Relaxed surfaces of VTaCu4Li2S8 (P-42m)

Miller indices refer to the conventional cell with roughly a = 5.5 Å, c = 12.1 Å. A slab's termination, or an adsorbate's site, needn't be the most stable one. Unless it was free, the lattice is the bulk crystal's, which may come from another functional.

A (001) slab (8 Cu, 4 Li, 16 S, 2 Ta and 2 V atoms), relaxed in r2SCAN with the first 10 atoms held:
32
Lattice="7.6782 0 0 0 7.6782 0 0 0 26.8799" pbc="T T F"
S 1.787 0 11.668
S 5.892 0 11.668
S 2.052 3.839 11.668
S 5.626 3.839 11.668
Li 0 0 13.363
Li 3.839 3.839 13.363
S 0 1.87 15.066
S 3.839 1.969 15.066
S 3.839 5.709 15.066
S 0 5.808 15.066
Li 0 0 7.658
S 3.839 2.051 9.139
S 3.839 5.627 9.139
S 0 1.791 9.151
S 0 5.887 9.151
V 0 0 10.433
Cu 1.943 1.908 10.413
Cu 5.735 1.908 10.413
V 3.839 3.839 10.374
Cu 1.943 5.77 10.413
Cu 5.735 5.77 10.413
Ta 0 0 16.439
Cu 1.937 1.895 16.382
Cu 5.741 1.895 16.382
Ta 3.839 3.839 16.37
Cu 1.937 5.783 16.382
Cu 5.741 5.783 16.382
S 1.901 0 17.708
S 5.777 0 17.708
S 1.978 3.839 17.731
S 5.701 3.839 17.731
Li 3.839 3.839 19.221

A (100) slab (16 Cu, 8 Li, 32 S, 4 Ta and 4 V atoms), relaxed in r2SCAN:
64
Lattice="10.8587 0 0 0 11.9799 0 0 0 25.7587" pbc="T T F"
Cu 0 5.99 7.715
Cu 5.429 0 7.822
S 6.824 4.618 8.802
S 4.035 7.362 8.802
S 9.564 1.235 8.915
S 1.305 4.642 8.876
S 9.554 7.338 8.876
S 1.295 10.745 8.915
S 4.171 1.319 8.992
S 6.688 10.661 8.992
Ta 5.429 5.99 9.971
V 0 0 10.109
Cu 8.148 0.004 10.209
Li 10.718 2.917 10.201
Li 5.6 2.994 10.187
Cu 8.149 5.919 10.17
Cu 2.71 6.061 10.17
Li 5.259 8.986 10.187
Li 0.141 9.063 10.201
Cu 2.71 11.976 10.209
V 5.429 0 10.293
Ta 0 5.99 10.271
S 1.238 1.303 11.391
S 4.14 4.66 11.354
S 6.719 7.32 11.354
S 9.62 10.676 11.391
S 6.723 1.233 11.523
S 4.136 10.747 11.523
S 9.526 4.679 11.584
S 1.333 7.301 11.584
Cu 5.429 5.99 12.747
Cu 0 0 12.801
Cu 5.429 0 12.957
Cu 0 5.99 13.012
S 9.565 1.233 14.236
S 6.762 4.679 14.175
S 4.097 7.301 14.175
S 1.293 10.747 14.236
S 4.191 1.303 14.367
S 1.29 4.66 14.405
S 9.569 7.32 14.405
S 6.668 10.676 14.367
V 0 0 15.466
Cu 8.14 0.004 15.55
Ta 5.429 5.99 15.488
Cu 2.719 11.976 15.55
V 5.429 0 15.65
Li 5.57 2.917 15.558
Li 10.688 2.994 15.572
Cu 8.139 5.919 15.589
Cu 2.72 6.061 15.589
Li 0.17 8.986 15.572
Li 5.288 9.063 15.558
Ta 0 5.99 15.788
S 6.724 1.235 16.843
S 1.259 1.319 16.767
S 4.134 10.745 16.843
S 9.6 10.661 16.767
S 4.125 4.642 16.883
S 6.734 7.338 16.883
S 9.464 4.618 16.957
S 1.395 7.362 16.957
Cu 0 0 17.937
Cu 5.429 5.99 18.044

A (001) slab (4 Cu, 2 Li, 8 S, 1 Ta and 1 V atoms), relaxed in r2SCAN with the first 8 atoms held:
16
Lattice="5.4293 0 0 0 5.4293 0 0 0 25.1776" pbc="T T F"
S 1.323 1.323 10.112
S 4.107 4.107 10.112
Li 0 0 11.814
S 4.166 1.263 13.509
S 1.263 4.166 13.509
V 0 0 14.771
Cu 2.715 0 14.771
Cu 0 2.715 14.771
S 4.088 1.342 7.501
S 1.342 4.088 7.501
Ta 0 0 8.755
Cu 2.715 0 8.778
Cu 0 2.715 8.778
S 1.281 1.281 16.073
S 4.148 4.148 16.073
Li 0 0 17.485

A (102) slab (12 Cu, 6 Li, 24 S, 3 Ta and 3 V atoms), relaxed in r2SCAN with the first 22 atoms held:
48
Lattice="5.4293 0 0 0 16.1688 0 0 0 26.9683" pbc="T T F"
S 1.323 4.536 11.335
Li 0 14.713 11.447
Cu 0 2.615 11.473
Li 0 6.686 11.498
Cu 0 10.699 11.473
S 1.323 0.694 11.61
S 1.263 8.79 11.701
S 4.107 2.666 13.398
S 4.166 10.66 13.395
Ta 0 0.792 13.484
Cu 2.715 0.792 13.484
V 0 8.876 13.484
Cu 2.715 8.876 13.484
S 4.166 7.093 13.573
S 4.107 15.086 13.57
S 1.263 8.963 15.268
S 1.323 0.89 15.358
Li 0 3.039 15.521
Cu 0 7.053 15.496
Li 0 11.067 15.47
Cu 0 15.138 15.496
S 1.323 13.216 15.633
S 1.461 4.533 7.637
S 1.315 12.383 7.636
Cu 0.112 14.185 7.698
Li 5.157 8.446 9.043
Ta 0.072 4.545 9.386
V 0.034 12.424 9.438
Cu 2.734 12.466 9.434
S 4.169 14.253 9.379
S 4.179 2.678 9.51
Cu 2.77 4.484 9.523
S 4.132 6.448 9.517
S 4.172 10.662 9.549
S 1.286 12.563 11.216
S 1.284 5.159 15.665
Cu 2.792 5.197 17.42
S 4.194 7.108 17.381
S 4.101 15.104 17.416
V 0.058 5.3 17.513
Cu 2.746 13.218 17.493
Ta 0.032 13.302 17.537
S 4.152 11.327 17.577
S 4.294 3.54 17.674
Li 1.798 7.611 17.652
S 1.374 5.605 19.162
Cu 0.119 11.445 19.29
S 1.41 13.215 19.42

A (101) slab (12 Cu, 6 Li, 24 S, 3 Ta and 3 V atoms), relaxed in r2SCAN with the first 26 atoms held:
48
Lattice="5.4293 0 0 0 13.1528 0 0 0 31.4071" pbc="T T F"
S 4.107 12.368 12.249
S 1.263 5.802 12.395
Li 0 3.736 12.846
S 1.323 1.64 13.348
S 4.166 8.1 13.437
V 0 6.429 14.067
Cu 2.715 6.429 14.067
Cu 0 13.006 14.067
S 4.166 4.759 14.697
S 1.323 11.219 14.785
Li 0 9.122 15.287
S 1.263 7.057 15.738
S 4.107 0.49 15.884
Cu 0 5.309 16.539
Ta 0 11.885 16.539
Cu 2.715 11.885 16.539
S 4.107 10.127 17.195
S 1.263 3.56 17.34
Li 0 1.495 17.791
S 1.323 12.551 18.293
S 4.166 5.859 18.382
V 0 4.188 19.012
Cu 2.715 4.188 19.012
Cu 0 10.765 19.012
S 4.166 2.517 19.642
S 1.323 8.978 19.731
S 1.256 7.736 7.613
S 4.156 10.123 8.485
Li 0.374 5.778 8.608
Cu 2.696 8.531 9.194
V 5.409 8.542 9.156
S 1.348 0.252 9.887
S 4.146 6.868 9.889
Li 5.396 11.332 10.296
S 1.239 9.282 10.81
S 4.094 2.752 11.002
Ta 0.002 0.99 11.549
Cu 2.718 0.966 11.611
Cu 0.014 7.554 11.644
Li 0.056 6.893 20.183
S 1.307 4.821 20.744
S 4.103 11.325 20.859
Cu 0.037 3.144 21.266
Cu 2.755 9.534 21.493
Ta 0.041 9.643 21.516
S 4.169 7.764 22.125
S 1.429 10.103 23.346
Cu 0.166 8.346 23.709
